Relaxed surfaces of Ca8Se6Cd7As6 (Cm)

Miller indices refer to the conventional cell with roughly a = 7.4 Å, b = 12.8 Å, c = 14.2 Å, beta = 100.0°. A slab's termination, or an adsorbate's site, needn't be the most stable one. Unless it was free, the lattice is the bulk crystal's, which may come from another functional.

A (001) slab (6 As, 8 Ca, 7 Cd and 6 Se atoms), relaxed in r2SCAN with the first 9 atoms held:
27
Lattice="7.4695 0 0 3.7348 6.4684 0 0 0 27.0931" pbc="T T F"
Se 0.003 0 11.889
Se 3.734 2.154 11.898
Se 7.469 4.315 11.898
Ca 4.99 0 13.576
Ca 1.241 2.148 13.576
Ca 4.976 4.321 13.576
Se 2.462 0 15.252
Se 6.24 2.131 15.251
Se 2.505 4.337 15.251
Cd 0.001 0 7.718
Cd 3.735 2.156 7.715
Cd 7.47 4.312 7.715
As 4.98 0 8.391
As 1.246 2.157 8.391
As 4.98 4.312 8.391
Ca 2.493 0 10.22
Ca 6.224 2.158 10.222
Ca 2.489 4.31 10.222
Cd 0 0 16.901
Ca 3.737 2.156 16.888
Ca 7.471 4.313 16.888
As 5.022 0 18.691
As 1.229 2.124 18.688
As 4.964 4.344 18.688
Cd 2.509 0 19.391
Cd 6.22 2.171 19.392
Cd 2.486 4.297 19.392

A (010) slab (12 As, 16 Ca, 14 Cd and 12 Se atoms), relaxed in r2SCAN:
54
Lattice="7.4695 0 0 2.4888 13.9675 0 0 0 25.8656" pbc="T T F"
As 7.318 5.142 7.216
As 2.66 8.734 7.189
Cd 7.517 7.802 7.436
Se 7.509 12.383 7.53
Se 2.44 1.624 7.652
Ca 4.815 3.301 7.794
Cd 2.281 6.037 7.756
Ca 5.12 10.66 7.777
Ca 0.026 0.008 7.909
Cd 8.8 10.452 8.786
Ca 1.239 3.36 9.643
Cd 6.304 5.98 9.572
Cd 3.746 8.06 9.592
As 6.339 8.897 9.6
Se 6.191 1.716 9.737
As 3.756 5.113 9.708
Se 3.711 12.192 9.711
Ca 6.212 13.931 9.727
As 7.453 5.081 11.816
Cd 7.513 7.976 11.837
As 2.552 8.876 11.831
Se 2.441 1.687 11.852
Ca 4.934 3.356 11.938
Cd 2.481 6.089 11.894
Se 7.421 12.31 11.904
Ca 9.894 13.921 11.923
Ca 5.016 10.63 11.951
Ca 1.199 3.356 13.928
Ca 8.751 10.63 13.915
Ca 6.16 13.921 13.942
Se 6.176 1.687 14.014
As 3.718 5.081 14.05
Cd 6.216 6.089 13.971
Cd 3.779 7.976 14.028
As 6.287 8.876 14.035
Se 3.687 12.31 13.962
Se 2.456 1.716 16.128
Ca 9.947 13.931 16.138
Ca 4.974 3.36 16.223
As 7.491 5.113 16.158
Se 7.446 12.192 16.155
Cd 2.569 5.98 16.294
Cd 7.481 8.06 16.273
As 2.604 8.897 16.266
Cd 5.065 10.452 17.08
Ca 3.761 0.008 17.956
Ca 1.08 3.301 18.071
Cd 6.015 6.037 18.11
Ca 8.854 10.66 18.089
Se 6.175 1.624 18.214
Se 3.774 12.383 18.336
Cd 3.782 7.802 18.43
As 3.583 5.142 18.65
As 6.394 8.734 18.677

A (10-2) slab (24 As, 32 Ca, 28 Cd and 24 Se atoms), relaxed in r2SCAN with the first 54 atoms held:
108
Lattice="12.9368 0 0 0 18.7109 0 0 0 24.5676" pbc="T T F"
As 2.104 12.477 10.298
As 10.833 12.477 10.298
As 6.468 12.416 10.365
Ca 4.312 14.543 10.512
Ca 8.625 14.543 10.512
Cd 0 14.578 10.545
Cd 0 10.864 10.619
Cd 4.28 10.901 10.577
Cd 8.657 10.901 10.577
Se 2.131 16.598 10.695
Se 6.468 16.626 10.662
Se 10.806 16.598 10.695
Ca 0 18.681 10.877
Ca 4.321 18.69 10.866
Ca 8.616 18.69 10.866
Se 2.154 2.058 11.056
Se 6.468 2.062 11.065
Se 10.783 2.058 11.056
Ca 0 4.141 11.249
Ca 4.31 4.138 11.243
Ca 8.626 4.138 11.243
Cd 0 7.802 11.205
Cd 4.332 7.825 11.18
Cd 8.605 7.825 11.18
As 2.168 6.268 11.465
As 6.468 6.253 11.482
As 10.768 6.268 11.465
As 4.364 9.991 13.086
As 8.572 9.991 13.086
As 0 9.931 13.153
Ca 2.156 12.057 13.3
Cd 6.468 12.093 13.332
Ca 10.781 12.057 13.3
Cd 2.189 8.416 13.365
Cd 6.468 8.378 13.407
Cd 10.748 8.416 13.365
Se 0 14.141 13.45
Se 4.337 14.113 13.483
Se 8.6 14.113 13.483
Ca 2.148 16.205 13.654
Ca 6.468 16.196 13.664
Ca 10.789 16.205 13.654
Se 4.315 18.284 13.844
Se 8.622 18.284 13.844
Se 0 18.288 13.853
Ca 2.158 1.653 14.031
Ca 6.468 1.656 14.037
Ca 10.779 1.653 14.031
Cd 2.136 5.34 13.968
Cd 6.468 5.317 13.993
Cd 10.8 5.34 13.968
As 0 3.768 14.27
As 4.3 3.783 14.253
As 8.637 3.783 14.253
As 4.374 15.009 7.279
As 8.563 15.009 7.279
As 0 14.954 7.787
Ca 2.193 17.031 7.815
Ca 10.744 17.031 7.815
Se 4.339 0.34 7.923
Se 8.597 0.34 7.923
Se 0 0.377 7.902
Cd 6.468 13.644 7.882
Cd 2.244 13.699 7.887
Cd 10.693 13.699 7.887
Cd 6.468 16.874 7.932
Ca 6.468 2.309 8.192
Ca 2.166 2.351 8.2
Ca 10.771 2.351 8.2
Se 0 4.486 8.28
Se 4.314 4.478 8.275
Se 8.623 4.478 8.275
Ca 2.16 6.466 8.549
Ca 10.776 6.466 8.549
As 4.304 8.701 8.535
As 8.633 8.701 8.535
Ca 6.468 6.459 8.555
As 0 8.711 8.583
Cd 2.153 10.208 8.667
Cd 6.468 10.165 8.697
Cd 10.784 10.208 8.667
Cd 0 6.018 15.92
Cd 4.278 6.03 15.915
Cd 8.658 6.03 15.915
Cd 0 9.991 15.871
As 2.118 7.542 15.988
As 6.468 7.488 16.027
As 10.819 7.542 15.988
Ca 4.3 9.702 15.987
Ca 8.637 9.702 15.987
Se 6.468 11.717 16.178
Se 2.131 11.698 16.286
Se 10.806 11.698 16.286
Ca 0 13.843 16.343
Ca 4.329 13.848 16.326
Ca 8.608 13.848 16.326
Se 2.16 15.798 16.612
Se 6.468 15.808 16.625
Se 10.777 15.798 16.612
Cd 0 2.498 16.685
Cd 4.31 2.506 16.668
Cd 8.627 2.506 16.668
Ca 4.311 17.909 16.748
Ca 8.625 17.909 16.748
Ca 0 17.903 16.752
As 2.158 1.206 17.141
As 6.468 1.214 17.136
As 10.779 1.206 17.141

A (133) slab (24 As, 32 Ca, 28 Cd and 24 Se atoms), relaxed in r2SCAN with the first 54 atoms held:
108
Lattice="12.9374 0 0 -4.3128 18.7095 0 0 0 24.5679" pbc="T T F"
As 0.011 0.018 10.314
As 4.311 0.032 10.298
As 8.611 0.018 10.314
Ca 2.157 2.148 10.537
Ca 10.778 2.144 10.532
Ca 6.468 2.15 10.534
Cd -2.138 17.17 10.599
Cd 2.135 17.171 10.6
Cd 6.467 17.193 10.574
Se -0.003 4.221 10.717
Se 4.312 4.231 10.72
Se 8.626 4.228 10.723
Ca 2.147 6.307 10.913
Ca 6.468 6.317 10.902
Ca 10.789 6.307 10.913
Se -0.001 8.37 11.117
Se 4.337 8.399 11.085
Se 8.599 8.398 11.084
Cd 6.467 10.417 11.236
Cd -2.19 14.095 11.203
Cd 2.187 14.095 11.203
Cd 6.467 14.132 11.161
Ca -2.158 10.454 11.268
Ca 2.155 10.454 11.268
As -0.002 12.579 11.414
As 4.363 12.519 11.482
As 8.571 12.519 11.482
As -2.171 16.243 13.102
As 2.167 16.243 13.102
As 6.467 16.257 13.086
Ca -0.003 18.368 13.321
Ca 4.313 18.373 13.325
Ca 8.623 18.375 13.322
Cd -0.002 14.708 13.362
Cd 4.33 14.686 13.388
Cd 8.604 14.686 13.388
Se 2.157 1.744 13.511
Se 6.465 1.736 13.505
Se 10.78 1.746 13.508
Ca -0.001 3.832 13.69
Ca 4.32 3.822 13.702
Ca 8.616 3.822 13.701
Se 2.13 5.914 13.872
Se 6.467 5.885 13.905
Se 10.805 5.915 13.873
Cd -0.002 11.647 13.949
Cd -0.002 7.933 14.024
Cd 4.278 11.61 13.991
Cd 8.656 11.61 13.991
Ca 4.311 7.969 14.056
Ca 8.623 7.969 14.056
As 6.467 10.095 14.202
As -2.106 10.035 14.27
As 2.102 10.035 14.27
As 2.154 2.598 7.437
As 6.469 2.598 7.435
As 10.78 2.59 7.441
Ca -0.002 4.609 7.818
Ca 4.309 4.608 7.82
Ca 8.628 4.605 7.821
Cd 0.001 1.295 7.899
Cd 4.312 1.297 7.879
Cd 8.621 1.293 7.898
Se 6.468 6.704 7.941
Se 2.158 6.713 7.954
Se 10.776 6.712 7.954
Ca -0.001 8.665 8.225
Ca 4.33 8.663 8.243
Ca 8.605 8.663 8.243
Se -2.134 10.811 8.279
Se 2.131 10.811 8.28
Se 6.467 10.795 8.391
As 6.467 15.026 8.542
Ca 4.3 12.813 8.582
Ca 8.635 12.813 8.582
As -2.117 14.969 8.58
As 2.115 14.969 8.58
Cd -0.001 16.496 8.643
Cd -0.001 12.504 8.698
Cd 4.274 16.48 8.65
Cd 8.66 16.478 8.651
Cd -2.155 12.298 15.907
Cd 2.153 12.298 15.907
Cd 6.467 12.34 15.877
As -0.001 13.795 15.982
As 4.302 13.806 16.032
As 8.632 13.805 16.032
Ca -2.161 16.043 16.018
Ca 2.159 16.048 16.018
Ca 6.466 16.044 16.011
Se -0.001 18.028 16.29
Se 4.312 18.031 16.293
Se 8.622 18.027 16.29
Ca 2.165 1.45 16.366
Ca 10.771 1.448 16.365
Ca 6.467 1.487 16.375
Se 4.339 3.463 16.648
Se 8.597 3.457 16.645
Cd 6.456 5.624 16.638
Se -0.003 3.425 16.665
Cd 2.235 8.822 16.688
Cd 10.689 8.82 16.688
Cd 6.461 8.862 16.686
Ca 2.184 5.481 16.75
Ca 10.74 5.48 16.751
As -0.007 7.562 16.783
As 4.364 7.496 17.267
As 8.558 7.495 17.264
